Relaxed point defects in Bi2W3Te2O16 (C2/c)

Each is one defect in a periodic cell, named by the atoms that it adds and removes. Nearby atoms may have rearranged, and its site needn't be the most stable one. Unless it was free, the lattice is the bulk crystal's, which may come from another functional.

Nb in place of one Te atom (Bi8NbO64Te7W12, charge +1), loosely relaxed in HSE06:
92
Lattice="-10.7284 2.7849 0.0212 0 -11.1396 0 3.4697 -2.7849 10.7069" pbc="T T T"
O -4.292 -4.922 0.102
O -4.277 0.623 0.11
O -6.742 -0.711 0.348
O -6.749 -6.303 0.388
W -3.013 -6.332 0.364
W -2.978 -0.822 0.384
O -8.778 -8.006 1.106
O -8.708 -2.457 1.065
O -1.971 -10.224 1.271
O -1.84 -7.426 1.319
O -1.951 -4.691 1.32
O -1.807 -1.903 1.312
Bi -5.899 -4.586 1.711
Te -9.826 -4.489 1.734
Bi -5.919 0.942 1.712
Te -9.862 1.095 1.734
O -4.121 -6.176 2.195
O -4.074 -0.634 2.193
O -8.188 -5.058 2.411
O -8.196 0.604 2.393
O 0.061 -8.809 2.53
W -1.853 -9.074 2.601
O 0.083 -3.255 2.566
W -1.814 -3.566 2.673
O -3.741 -8.767 2.785
O -3.716 -3.257 2.778
O -6.163 -2.237 3.02
O -6.205 -7.77 3.051
O 0.423 -11.79 3.215
O 0.485 -6.204 3.197
Bi -8.433 -7.387 3.717
Te -4.543 -7.227 3.688
Bi -8.445 -1.818 3.735
Te -4.501 -1.713 3.666
O -1.721 -10.244 3.904
O -1.693 -4.71 3.999
O -1.827 -1.899 3.973
O -1.781 -7.466 4.051
O -5.642 -5.245 4.328
O -5.648 0.287 4.297
W -0.748 -0.728 4.928
W -0.632 -6.366 4.989
O -7.587 -3.48 5.086
O -7.475 -9.017 5.18
O 0.548 -10.485 5.269
O 0.633 -4.888 5.265
O -7.921 -6.197 5.469
O -7.895 -0.583 5.465
O 0.378 -7.597 5.722
W -6.549 -10.377 5.766
W -6.613 -4.766 5.768
O 0.132 -1.946 5.817
O -2.02 -11.293 6.159
O -1.629 -5.866 6.398
O -5.105 -9.394 6.606
O -5.566 -6.489 6.683
O -5.429 -3.714 6.713
O -5.526 -0.931 6.698
Bi 1.206 -9.301 6.991
Bi 1.179 -3.741 7.046
Nb -2.866 -9.631 7.09
Te -2.71 -3.883 7.053
O -1.199 -9.045 7.417
O -7.72 -4.945 7.561
O -7.585 0.591 7.595
O -3.507 -7.898 7.831
O -1.058 -3.404 7.761
O -3.518 -2.346 7.949
W -5.362 -7.594 8.042
O -7.264 -7.969 8.113
W -5.408 -2.038 8.07
O -7.313 -2.332 8.156
O 0.942 -6.054 8.335
O 0.987 -11.767 8.41
O -3.154 -4.947 8.533
O -3.201 -10.533 8.607
Te 2.677 -12.255 9.026
Te 2.58 -6.632 9.002
Bi -1.257 -12.131 9.12
Bi -1.377 -6.466 9.062
O -5.364 -9.245 9.387
O -5.291 -6.442 9.357
O -5.424 -3.674 9.404
O -5.304 -0.88 9.394
O 1.427 -8.662 9.641
O 1.473 -3.162 9.668
W -4.27 -10.36 10.419
O -0.524 -10.406 10.375
O -0.528 -4.867 10.407
W -4.258 -4.764 10.357
O -2.984 -6.204 10.618
O -2.982 -11.774 10.671

Nb in place of one Te atom (Bi8NbO64Te7W12, atomic moments summing to 0.9 μB), loosely relaxed in HSE06:
92
Lattice="-10.7284 2.7849 0.0212 0 -11.1396 0 3.4697 -2.7849 10.7069" pbc="T T T"
O -4.281 -4.924 0.113
O -4.284 0.635 0.119
W -3.015 -6.354 0.38
O -6.753 -6.29 0.364
W -3.003 -0.816 0.377
O -6.746 -0.717 0.371
O -8.765 -8.029 1.068
O -8.72 -2.456 1.08
O -1.964 -10.262 1.336
O -1.858 -7.463 1.33
O -1.939 -4.713 1.338
O -1.837 -1.919 1.299
Bi -5.905 -4.592 1.713
Te -9.837 -4.477 1.729
Bi -5.913 0.954 1.723
Te -9.84 1.12 1.703
O -4.116 -6.193 2.203
O -4.084 -0.65 2.201
O -8.187 -5.02 2.392
O -8.182 0.631 2.385
O 0.089 -3.235 2.546
O 0.067 -8.805 2.55
W -1.841 -9.1 2.651
W -1.792 -3.562 2.67
O -3.73 -8.786 2.816
O -3.708 -3.272 2.787
O -6.148 -2.269 3.038
O -6.182 -7.786 3.061
O 0.426 -11.769 3.176
O 0.471 -6.196 3.19
Bi -8.436 -7.421 3.733
Te -4.527 -7.234 3.706
Te -4.483 -1.733 3.675
Bi -8.417 -1.854 3.77
O -1.716 -10.237 3.992
O -1.677 -4.691 4.015
O -1.825 -1.898 3.978
O -1.793 -7.457 4.052
O -5.629 -5.26 4.331
O -5.648 0.278 4.311
W -0.629 -6.368 4.992
W -0.71 -0.768 4.953
O -7.582 -3.512 5.089
O -7.498 -9.034 5.157
O 0.603 -10.52 5.262
O 0.65 -4.907 5.275
O -7.919 -6.211 5.469
O -7.886 -0.607 5.483
O 0.387 -7.609 5.688
O 0.239 -2.028 5.729
W -6.542 -10.366 5.776
W -6.604 -4.806 5.782
O -1.846 -11.415 6.266
O -1.619 -5.877 6.413
O -5.157 -9.37 6.622
O -5.573 -6.454 6.702
O -5.441 -3.716 6.725
O -5.544 -0.93 6.707
Bi 1.181 -9.331 7.009
Bi 1.176 -3.705 7.026
Nb -2.825 -9.592 7.068
Te -2.737 -3.886 7.063
O -1.148 -8.995 7.402
O -7.733 -4.953 7.57
O -7.615 0.608 7.591
O -1.082 -3.375 7.73
O -3.548 -7.87 7.912
O -3.538 -2.351 7.959
O -7.289 -7.94 8.093
W -5.359 -7.572 8.075
W -5.437 -2.042 8.075
O -7.336 -2.348 8.169
O 0.957 -11.73 8.355
O 0.916 -6.11 8.367
O -3.244 -10.595 8.613
O -3.158 -4.946 8.551
Te 2.637 -12.206 9.003
Te 2.565 -6.659 9.021
Bi -1.37 -12.106 9.106
Bi -1.382 -6.496 9.06
O -5.413 -9.22 9.394
O -5.334 -6.411 9.391
O -5.427 -3.668 9.425
O -5.336 -0.885 9.396
O 1.443 -8.69 9.662
O 1.457 -3.145 9.674
O -0.54 -10.403 10.373
W -4.266 -10.338 10.367
O -0.552 -4.857 10.387
W -4.265 -4.765 10.372
O -2.994 -6.209 10.635
O -2.993 -11.782 10.693

Nb in place of one Te atom (Bi8NbO64Te7W12, charge -1, atomic moments summing to 1.9 μB), loosely relaxed in HSE06:
92
Lattice="-10.7284 2.7849 0.0212 0 -11.1396 0 3.4697 -2.7849 10.7069" pbc="T T T"
O -4.307 -4.943 0.068
O -4.279 0.63 0.134
O -6.728 -0.721 0.346
O -6.759 -6.279 0.405
W -2.956 -6.267 0.396
W -3.007 -0.852 0.37
O -8.768 -8.006 1.102
O -8.709 -2.45 1.051
O -1.952 -10.199 1.245
O -1.809 -7.409 1.335
O -1.998 -4.67 1.341
O -1.816 -1.898 1.322
Te -9.816 -4.487 1.727
Bi -5.841 -4.54 1.72
Bi -5.888 0.935 1.763
Te -9.903 1.004 1.756
O -4.122 -6.179 2.203
O -4.094 -0.641 2.2
O -8.182 -5.005 2.432
O -8.226 0.518 2.415
O 0.08 -8.812 2.53
W -1.836 -9.075 2.587
O 0.037 -3.289 2.587
W -1.955 -3.513 2.75
O -3.811 -3.263 2.727
O -3.729 -8.78 2.765
O -6.178 -7.801 3.05
O -6.226 -2.208 3
O 0.442 -11.814 3.213
O 0.429 -6.192 3.154
Te -4.527 -7.243 3.689
Bi -8.452 -1.778 3.684
Te -4.616 -1.598 3.742
Bi -8.427 -7.394 3.771
O -1.682 -10.276 3.864
O -1.805 -7.482 4.04
O -1.771 -4.737 4.018
O -1.921 -1.978 3.984
O -5.643 -5.254 4.334
O -5.525 0.156 4.257
W -0.664 -6.337 4.948
W -0.695 -0.739 4.881
O -7.574 -3.479 5.102
O -7.384 -9.026 5.164
O 0.591 -4.875 5.239
O 0.606 -10.445 5.28
O -7.91 -0.598 5.428
O -7.911 -6.185 5.491
O 0.384 -7.569 5.641
W -6.542 -10.404 5.82
W -6.613 -4.77 5.778
O 0.154 -1.955 5.796
O -2.055 -11.183 6.163
O -1.648 -5.896 6.392
O -4.872 -9.353 6.538
O -5.506 -6.49 6.687
O -5.421 -3.704 6.722
O -5.535 -0.92 6.728
Bi 1.065 -9.224 6.981
Te -2.716 -3.861 7.046
Bi 1.177 -3.736 7.01
Nb -2.889 -9.697 7.063
O -1.217 -8.881 7.445
O -7.683 -4.952 7.58
O -7.612 0.575 7.581
O -1.064 -3.388 7.737
O -3.461 -7.854 7.997
O -3.524 -2.343 7.952
O -7.207 -8.007 8.08
W -5.303 -7.592 8.053
W -5.421 -2.057 8.09
O -7.321 -2.334 8.169
O 0.922 -6.146 8.296
O 1.009 -11.743 8.412
O -3.166 -4.951 8.511
O -3.182 -10.547 8.638
Bi -1.495 -6.645 8.923
Te 2.699 -12.238 9.014
Te 2.554 -6.655 9.008
Bi -1.24 -12.056 9.174
O -5.364 -9.272 9.375
O -5.32 -6.433 9.368
O -5.414 -3.673 9.408
O -5.298 -0.902 9.413
O 1.498 -8.639 9.664
O 1.45 -3.174 9.659
W -4.239 -4.773 10.349
W -4.252 -10.353 10.435
O -0.457 -10.375 10.397
O -0.531 -4.884 10.394
O -2.997 -6.222 10.591
O -2.957 -11.756 10.708

Nb in place of one Te atom (Bi8NbO64Te7W12, charge -2, atomic moments summing to 1 μB), loosely relaxed in HSE06:
92
Lattice="-10.7284 2.7849 0.0212 0 -11.1396 0 3.4697 -2.7849 10.7069" pbc="T T T"
O -4.315 -4.983 0.067
O -4.284 0.557 0.11
O -6.735 -0.755 0.332
O -6.722 -6.313 0.446
W -2.943 -6.258 0.414
W -3.054 -0.95 0.402
O -8.754 -2.437 1.01
O -8.791 -7.991 1.071
O -1.975 -10.165 1.216
O -1.996 -4.656 1.37
O -1.817 -1.915 1.415
O -1.817 -7.36 1.452
Bi -5.87 -4.551 1.704
Te -9.864 -4.48 1.724
Bi -5.939 0.895 1.704
Te -9.95 0.994 1.739
O -4.122 -6.161 2.213
O -4.116 -0.647 2.249
O -8.211 -5.009 2.397
O -8.248 0.531 2.361
O 0.068 -8.819 2.525
W -1.86 -9.061 2.582
O 0.049 -3.295 2.62
O -3.733 -8.763 2.805
W -1.977 -3.515 2.794
O -3.815 -3.29 2.784
O -6.187 -7.754 3.024
O -6.254 -2.225 2.989
O 0.433 -11.803 3.192
O 0.423 -6.205 3.185
Bi -8.431 -7.38 3.724
Te -4.55 -7.212 3.698
Bi -8.505 -1.762 3.668
O -1.688 -10.293 3.839
Te -4.68 -1.592 3.772
O -1.758 -7.501 4.138
O -1.757 -4.754 4.055
O -1.907 -1.998 4.053
O -5.605 0.132 4.243
O -5.649 -5.246 4.302
W -0.693 -0.705 4.87
W -0.624 -6.311 4.996
O -7.36 -8.99 5.091
O -7.562 -3.468 5.094
O 0.606 -10.398 5.248
O 0.621 -4.841 5.273
O -7.895 -0.559 5.326
O -7.917 -6.172 5.458
O 0.436 -7.534 5.71
W -6.524 -10.338 5.844
W -6.607 -4.764 5.761
O 0.211 -1.892 5.791
O -2.012 -11.139 6.162
O -1.6 -5.855 6.449
O -4.904 -9.387 6.5
O -5.546 -6.536 6.621
O -5.481 -0.967 6.65
O -5.401 -3.732 6.702
Bi 1.125 -9.21 6.96
Bi 1.319 -3.516 7.013
Nb -2.832 -9.653 7.093
Te -2.642 -3.839 7.055
O -7.459 0.611 7.345
O -1.16 -8.875 7.506
O -7.689 -4.941 7.563
O -1.015 -3.309 7.766
O -3.449 -7.834 7.899
O -3.508 -2.34 7.938
W -5.338 -7.606 8.017
O -7.186 -8.026 8.128
O -7.311 -2.323 8.119
W -5.398 -2.047 8.054
O 0.903 -6.176 8.334
O 1.031 -12.021 8.504
O -3.114 -4.929 8.511
O -3.15 -10.523 8.629
Bi -1.477 -6.65 8.915
Te 2.562 -6.624 8.995
Bi -1.1 -12.112 9.13
O -5.315 -6.399 9.303
O -5.272 -9.216 9.378
O -5.405 -3.662 9.375
O -5.281 -0.873 9.356
Te 2.71 -11.945 9.471
O 1.52 -8.616 9.697
O 1.384 -3.448 9.69
W -4.264 -4.798 10.319
W -4.231 -10.357 10.433
O -0.379 -10.415 10.428
O -0.612 -5.014 10.535
O -3.047 -6.262 10.571
O -2.969 -11.767 10.698

Nb in place of one Te atom (Bi8NbO64Te7W12, charge -3), loosely relaxed in HSE06:
92
Lattice="-10.7284 2.7849 0.0212 0 -11.1396 0 3.4697 -2.7849 10.7069" pbc="T T T"
O -6.444 -8.971 0.012
O -4.323 -4.993 0.034
O -4.275 0.567 0.125
O -6.728 -0.754 0.325
O -6.73 -6.307 0.44
W -2.875 -6.187 0.435
W -3.053 -0.949 0.406
O -8.75 -2.437 1.004
O -8.807 -7.973 1.065
O -1.955 -10.168 1.208
O -1.79 -7.373 1.447
O -2.048 -4.701 1.366
O -1.818 -1.933 1.412
Te -9.85 -4.485 1.723
Bi -5.825 -4.537 1.69
Bi -5.937 0.902 1.716
Te -9.95 0.985 1.75
O -4.139 -6.174 2.21
O -4.102 -0.636 2.266
O -8.201 -5.001 2.394
O -8.234 0.535 2.357
O 0.084 -8.825 2.533
W -1.848 -9.063 2.575
O 0.081 -3.325 2.606
O -3.721 -8.776 2.8
W -1.986 -3.47 2.837
O -3.859 -3.277 2.756
O -6.183 -7.797 3.016
O -6.273 -2.209 2.971
O 0.454 -11.808 3.201
O 0.429 -6.213 3.184
Bi -8.445 -7.385 3.724
Te -4.555 -7.228 3.686
Bi -8.53 -1.751 3.659
O -1.677 -10.304 3.828
Te -4.695 -1.612 3.76
O -1.728 -4.761 4.049
O -1.855 -2.011 4.041
O -1.761 -7.51 4.127
O -5.619 0.126 4.244
O -5.65 -5.25 4.294
W -0.693 -0.695 4.9
W -0.637 -6.307 4.986
O -7.373 -8.989 5.096
O -7.563 -3.464 5.083
O 0.621 -10.404 5.246
O 0.62 -4.852 5.282
O -7.912 -0.554 5.322
O -7.919 -6.166 5.449
O 0.419 -7.537 5.709
W -6.616 -4.765 5.748
W -6.537 -10.342 5.842
O 0.2 -1.905 5.809
O -1.999 -11.09 6.175
O -1.625 -5.872 6.437
O -4.916 -9.389 6.493
O -5.551 -6.536 6.613
O -5.492 -0.971 6.649
O -5.411 -3.736 6.697
Bi 1.097 -9.201 6.971
Bi 1.298 -3.512 7.022
Nb -2.85 -9.648 7.103
Te -2.643 -3.839 7.057
O -7.46 0.603 7.349
O -1.155 -8.846 7.559
O -7.695 -4.943 7.555
O -1.011 -3.349 7.767
O -3.457 -7.821 7.9
O -3.515 -2.34 7.928
W -5.347 -7.602 8.012
O -7.188 -8.031 8.122
O -7.313 -2.333 8.122
W -5.406 -2.053 8.053
O 0.898 -6.184 8.336
O 1.055 -12.022 8.521
O -3.138 -4.935 8.496
O -3.162 -10.527 8.635
Bi -1.481 -6.695 8.876
Te 2.553 -6.644 9
Bi -1.058 -12.011 9.203
O -5.332 -6.397 9.299
O -5.279 -9.209 9.372
O -5.405 -3.663 9.374
O -5.285 -0.876 9.354
Te 2.732 -11.947 9.483
O 1.543 -8.602 9.654
O 1.385 -3.456 9.691
W -4.254 -4.798 10.313
W -4.238 -10.351 10.434
O -0.345 -10.392 10.459
O -3.051 -6.265 10.555
O -0.618 -5.007 10.559

V in place of one Bi atom (Bi7O64Te8VW12, charge +2), loosely relaxed in r2SCAN:
92
Lattice="-10.7284 2.7849 0.0212 0 -11.1396 0 3.4697 -2.7849 10.7069" pbc="T T T"
O -4.26 0.647 0.054
O -4.27 -4.891 0.173
O -6.703 -0.673 0.23
O -6.716 -6.252 0.317
W -3.093 -6.372 0.361
W -2.983 -0.795 0.358
O -8.68 -8.03 1.035
O -8.751 -2.285 1.018
O -1.837 -1.91 1.299
O -2.018 -10.275 1.393
O -1.987 -7.472 1.366
O -1.902 -4.74 1.36
Bi -5.867 0.937 1.622
Te -9.931 -4.464 1.675
Te -9.703 1.22 1.746
Bi -5.992 -4.6 1.776
O -4.136 -0.656 2.136
O -4.371 -6.346 2.186
O -8.228 -4.831 2.276
O -8.098 0.485 2.32
O -0.014 -8.769 2.501
W -1.743 -3.542 2.646
O 0.14 -3.159 2.591
W -1.901 -9.085 2.699
O -3.668 -3.251 2.822
O -3.847 -8.854 2.879
O -6.173 -2.261 3.044
O 0.391 -6.161 3.158
O 0.84 -11.654 3.297
O -6.591 -7.791 3.278
Bi -8.522 -1.805 3.643
Te -4.495 -1.723 3.645
Te -4.756 -7.309 3.744
O -1.616 -10.22 4.044
O -1.671 -4.622 4.046
O -1.706 -1.799 3.986
O -1.864 -7.433 4.069
O -5.649 -5.278 4.288
O -5.647 0.425 4.332
V -8.228 -7.836 4.392
W -0.565 -0.746 4.949
W -0.635 -6.372 4.96
O -7.68 -3.608 5.023
O 0.817 -10.462 5.245
O 0.648 -4.915 5.246
O -7.695 -9.124 5.269
O -7.795 -6.443 5.271
O -7.881 -0.614 5.453
O 0.325 -7.642 5.678
O 0.409 -2.015 5.677
W -6.606 -4.772 5.755
W -6.415 0.513 5.925
O -1.489 -11.361 6.415
O -1.606 -5.834 6.443
O -5.451 -3.659 6.579
O -5.462 -9.234 6.687
O -5.584 -6.446 6.691
O -5.477 -0.907 6.655
Te -2.655 -3.98 6.937
Te -2.714 -9.413 7.016
Bi 1.201 -3.754 7.026
Bi 1.093 -9.393 7.218
O -7.756 -5.018 7.466
O -1.052 -3.341 7.644
O -7.673 0.6 7.634
O -1.065 -8.885 7.764
O -3.534 -7.878 7.921
O -3.532 -2.351 7.886
W -5.449 -7.577 8.061
O -7.324 -2.361 8.066
O -7.346 -7.883 8.159
W -5.368 -2.128 8.151
O 0.939 -11.64 8.331
O 0.916 -6.148 8.294
O -3.189 -10.514 8.459
O -3.147 -4.951 8.468
Te 2.579 -6.673 8.936
Bi -1.39 -12.149 8.967
Bi -1.35 -6.535 9.043
Te 2.58 -12.226 9.057
O -5.432 -3.645 9.3
O -5.349 -0.853 9.342
O -5.43 -9.204 9.388
O -5.325 -6.388 9.369
O 1.399 -8.73 9.618
O 1.494 -3.066 9.648
O -0.599 -10.402 10.317
W -4.232 -10.305 10.329
W -4.216 -4.79 10.335
O -0.498 -4.838 10.322
O -2.997 -11.776 10.554
O -3.013 -6.182 10.639

V in place of one Bi atom (Bi7O64Te8VW12, atomic moments summing to 1.8 μB), loosely relaxed in r2SCAN:
92
Lattice="-10.7284 2.7849 0.0212 0 -11.1396 0 3.4697 -2.7849 10.7069" pbc="T T T"
O -4.248 -4.889 0.136
O -4.245 0.674 0.107
O -6.731 -6.245 0.314
O -6.717 -0.658 0.262
W -3.047 -6.367 0.377
W -3 -0.793 0.38
O -8.714 -8.001 1.038
O -8.776 -2.296 1.008
O -1.843 -1.917 1.296
O -1.959 -10.296 1.398
O -1.923 -7.492 1.351
O -1.897 -4.729 1.382
Bi -5.955 -4.578 1.736
Te -9.901 -4.457 1.671
Bi -5.873 1.002 1.707
Te -9.745 1.209 1.742
O -4.242 -6.276 2.176
O -4.124 -0.641 2.183
O -8.197 -4.809 2.29
O -8.111 0.534 2.324
O 0.049 -8.777 2.527
O 0.127 -3.151 2.599
W -1.849 -9.103 2.703
W -1.77 -3.529 2.674
O -3.672 -3.234 2.821
O -3.778 -8.848 2.857
O -6.166 -2.273 3.041
O -6.374 -7.822 3.144
O 0.396 -6.158 3.141
O 0.765 -11.656 3.281
Te -4.672 -7.282 3.711
Bi -8.494 -1.837 3.658
Te -4.518 -1.692 3.697
O -1.829 -7.449 4.047
O -1.725 -1.807 3.979
O -1.621 -10.226 4.063
O -1.674 -4.634 4.058
V -8.345 -7.779 4.227
O -5.644 -5.244 4.263
O -5.629 0.272 4.291
W -0.639 -6.366 4.968
O -7.689 -3.574 5.011
W -0.587 -0.775 5.005
O -7.606 -9.165 5.14
O 0.646 -4.933 5.249
O 0.728 -10.529 5.336
O -7.891 -6.319 5.363
O -7.892 -0.686 5.474
O 0.343 -7.64 5.671
W -6.654 -4.807 5.709
O 0.366 -2.087 5.688
W -6.545 0.66 5.808
O -1.589 -11.452 6.434
O -1.621 -5.873 6.429
O -5.488 -3.689 6.605
O -5.436 -9.283 6.682
O -5.582 -6.479 6.662
O -5.55 -0.897 6.66
Te -2.718 -9.431 7.025
Te -2.705 -3.928 6.973
Bi 1.215 -3.775 7.048
Bi 1.201 -9.326 7.095
O -7.72 -4.979 7.529
O -7.689 0.573 7.614
O -1.069 -8.892 7.72
O -1.074 -3.366 7.681
O -3.538 -7.883 7.916
O -3.541 -2.341 7.872
W -5.451 -7.588 8.046
O -7.353 -7.914 8.129
O -7.354 -2.341 8.113
W -5.418 -2.065 8.056
O 0.923 -11.704 8.349
O 0.924 -6.165 8.349
O -3.172 -10.51 8.494
O -3.175 -4.953 8.473
Te 2.575 -12.247 9.036
Bi -1.369 -12.127 9.01
Te 2.6 -6.675 8.998
Bi -1.362 -6.533 9.041
O -5.433 -3.643 9.304
O -5.33 -0.86 9.334
O -5.433 -9.213 9.379
O -5.347 -6.407 9.353
O 1.473 -8.715 9.68
O 1.48 -3.093 9.664
O -0.567 -10.396 10.333
W -4.244 -10.311 10.333
W -4.245 -4.737 10.325
O -0.534 -4.825 10.352
O -2.997 -11.759 10.601
O -3.026 -6.172 10.621

V in place of one Bi atom (Bi7O64Te8VW12, charge -2, atomic moments summing to 1.8 μB), loosely relaxed in r2SCAN:
92
Lattice="-10.7284 2.7849 0.0212 0 -11.1396 0 3.4697 -2.7849 10.7069" pbc="T T T"
O -4.269 -4.916 0.103
O -4.281 0.644 0.092
O -6.742 -6.269 0.316
O -6.75 -0.694 0.301
W -3.052 -6.382 0.371
W -3.013 -0.792 0.373
O -8.792 -2.379 1.033
O -8.73 -8.001 1.056
O -1.905 -7.491 1.344
O -1.847 -1.907 1.299
O -1.972 -10.283 1.369
O -1.928 -4.717 1.363
Bi -5.957 -4.61 1.715
Te -9.874 -4.462 1.669
Bi -5.894 0.999 1.719
Te -9.777 1.17 1.742
O -4.198 -6.253 2.196
O -4.122 -0.636 2.187
O -8.185 -4.853 2.312
O -8.132 0.528 2.327
O 0.051 -8.791 2.521
O 0.1 -3.188 2.572
W -1.839 -9.099 2.691
W -1.807 -3.537 2.682
O -3.781 -8.84 2.83
O -3.685 -3.216 2.818
O -6.348 -7.785 3.08
O 0.399 -6.173 3.124
O -6.168 -2.258 3.058
O 0.693 -11.706 3.264
Te -4.657 -7.287 3.707
Bi -8.46 -1.853 3.699
Te -4.535 -1.646 3.727
O -1.654 -10.242 4.041
O -1.836 -7.469 4.034
O -1.69 -4.668 4.048
O -1.729 -1.834 3.992
V -8.338 -7.765 4.177
O -5.608 0.262 4.219
O -5.6 -5.207 4.301
W -0.639 -6.382 4.97
O -7.663 -3.546 5.045
W -0.581 -0.771 4.992
O -7.531 -9.172 5.105
O 0.716 -10.511 5.299
O 0.639 -4.951 5.256
O -7.828 -6.278 5.431
O -7.899 -0.677 5.457
O 0.373 -7.663 5.628
W -6.635 -4.813 5.73
O 0.363 -2.075 5.701
W -6.487 0.665 5.801
O -1.593 -11.439 6.424
O -1.621 -5.956 6.415
O -5.375 -9.209 6.687
O -5.521 -6.412 6.7
O -5.474 -3.63 6.67
O -5.545 -0.823 6.664
Te -2.714 -9.436 7.016
Bi 1.219 -9.311 7.048
Te -2.737 -3.83 7.032
Bi 1.272 -3.774 7.035
O -7.698 -4.954 7.577
O -7.694 0.609 7.597
O -1.054 -8.901 7.703
O -1.061 -3.376 7.717
O -3.495 -7.879 7.943
O -3.459 -2.263 7.885
W -5.419 -7.602 8.017
O -7.337 -7.888 8.11
O -7.446 -2.295 8.113
W -5.469 -2.07 8.072
O 0.918 -11.663 8.323
O 0.885 -6.203 8.326
O -3.153 -10.506 8.497
O -3.191 -4.932 8.495
Bi -1.427 -12.154 8.975
Te 2.567 -12.204 9.008
Te 2.568 -6.636 9.017
Bi -1.397 -6.533 9.01
O -5.439 -9.228 9.383
O -5.318 -6.449 9.371
O -5.465 -3.661 9.36
O -5.315 -0.868 9.367
O 1.467 -8.758 9.673
O 1.463 -3.096 9.655
W -4.273 -10.341 10.339
W -4.28 -4.76 10.333
O -0.576 -10.428 10.366
O -0.532 -4.846 10.357
O -3.005 -11.775 10.597
O -3.018 -6.19 10.629

V in place of one Bi atom (Bi7O64Te8VW12, charge -1, atomic moments summing to 2.7 μB), loosely relaxed in r2SCAN:
92
Lattice="-10.7284 2.7849 0.0212 0 -11.1396 0 3.4697 -2.7849 10.7069" pbc="T T T"
O -4.261 -4.907 0.113
O -4.258 0.661 0.105
O -6.74 -6.263 0.327
O -6.723 -0.685 0.282
W -3.039 -6.37 0.374
W -3.006 -0.793 0.377
O -8.773 -2.342 1.02
O -8.727 -8.014 1.054
O -1.904 -7.49 1.343
O -1.847 -1.913 1.303
O -1.957 -10.287 1.376
O -1.924 -4.725 1.372
Bi -5.952 -4.593 1.725
Te -9.885 -4.468 1.682
Bi -5.898 0.996 1.714
Te -9.774 1.165 1.728
O -4.204 -6.255 2.182
O -4.117 -0.631 2.192
O -8.189 -4.845 2.314
O -8.13 0.522 2.328
O 0.054 -8.791 2.535
O 0.103 -3.195 2.571
W -1.844 -9.106 2.695
W -1.796 -3.536 2.68
O -3.775 -8.839 2.833
O -3.689 -3.223 2.818
O -6.169 -2.248 3.046
O -6.343 -7.796 3.081
O 0.4 -6.168 3.141
O 0.673 -11.716 3.243
Te -4.655 -7.28 3.701
Bi -8.463 -1.841 3.692
Te -4.525 -1.666 3.717
O -1.66 -10.244 4.045
O -1.83 -7.459 4.041
O -1.735 -1.838 3.995
V -8.365 -7.726 4.117
O -1.692 -4.659 4.053
O -5.62 -5.222 4.281
O -5.622 0.273 4.274
W -0.645 -6.366 4.965
O -7.665 -3.538 5.032
W -0.584 -0.775 4.991
O -7.566 -9.144 5.093
O 0.697 -10.501 5.28
O 0.635 -4.933 5.252
O -7.855 -6.262 5.441
O -7.887 -0.688 5.484
O 0.353 -7.637 5.661
W -6.646 -4.807 5.714
O 0.378 -2.076 5.695
W -6.559 -10.423 5.788
O -1.59 -11.455 6.425
O -1.634 -5.897 6.419
O -5.4 -9.251 6.696
O -5.54 -6.442 6.687
O -5.477 -3.662 6.656
O -5.536 -0.884 6.68
Te -2.724 -9.432 7.021
Bi 1.223 -9.309 7.034
Te -2.727 -3.907 6.991
Bi 1.226 -3.768 7.033
O -7.702 -4.956 7.571
O -7.688 0.596 7.598
O -1.068 -8.894 7.71
O -1.081 -3.37 7.683
O -3.515 -7.883 7.94
O -3.524 -2.333 7.898
W -5.435 -7.597 8.031
W -5.426 -2.055 8.036
O -7.347 -7.905 8.118
O -7.363 -2.32 8.143
O 0.922 -11.708 8.341
O 0.92 -6.171 8.354
O -3.161 -10.509 8.503
O -3.182 -4.956 8.482
Te 2.576 -12.23 9.032
Bi -1.382 -12.13 9.008
Te 2.592 -6.659 9.029
Bi -1.375 -6.542 9.019
O -5.44 -3.651 9.341
O -5.438 -9.228 9.391
O -5.335 -6.437 9.369
O -5.318 -0.875 9.352
O 1.479 -8.72 9.679
O 1.479 -3.099 9.661
O -0.557 -10.41 10.342
W -4.261 -10.331 10.345
W -4.26 -4.75 10.326
O -0.533 -4.834 10.356
O -2.998 -11.769 10.606
O -3.017 -6.188 10.62
